Relaxed surfaces of ZnInAsTe (Pmn21)

Miller indices refer to the conventional cell with roughly a = 4.3 Å, b = 8.7 Å, c = 6.1 Å. A slab's termination, or an adsorbate's site, needn't be the most stable one. Unless it was free, the lattice is the bulk crystal's, which may come from another functional.

A (010) slab (4 As, 4 In, 4 Te and 4 Zn atoms), relaxed in r2SCAN:
16
Lattice="4.3187 0 0 0 6.1155 0 0 0 29.5557" pbc="T T F"
Te 0 1.631 7.014
Zn 2.159 2.887 7.764
As 2.159 4.691 9.33
In 0 0.079 9.415
In 2.159 3.124 11.455
As 0 1.613 11.571
Zn 0 0.246 13.573
Te 2.159 4.809 13.767
Te 0 1.752 15.789
Zn 2.159 3.303 15.982
As 2.159 4.671 17.984
In 0 0.066 18.101
In 2.159 3.137 20.14
As 0 1.633 20.225
Zn 0 5.945 21.791
Te 2.159 4.688 22.541
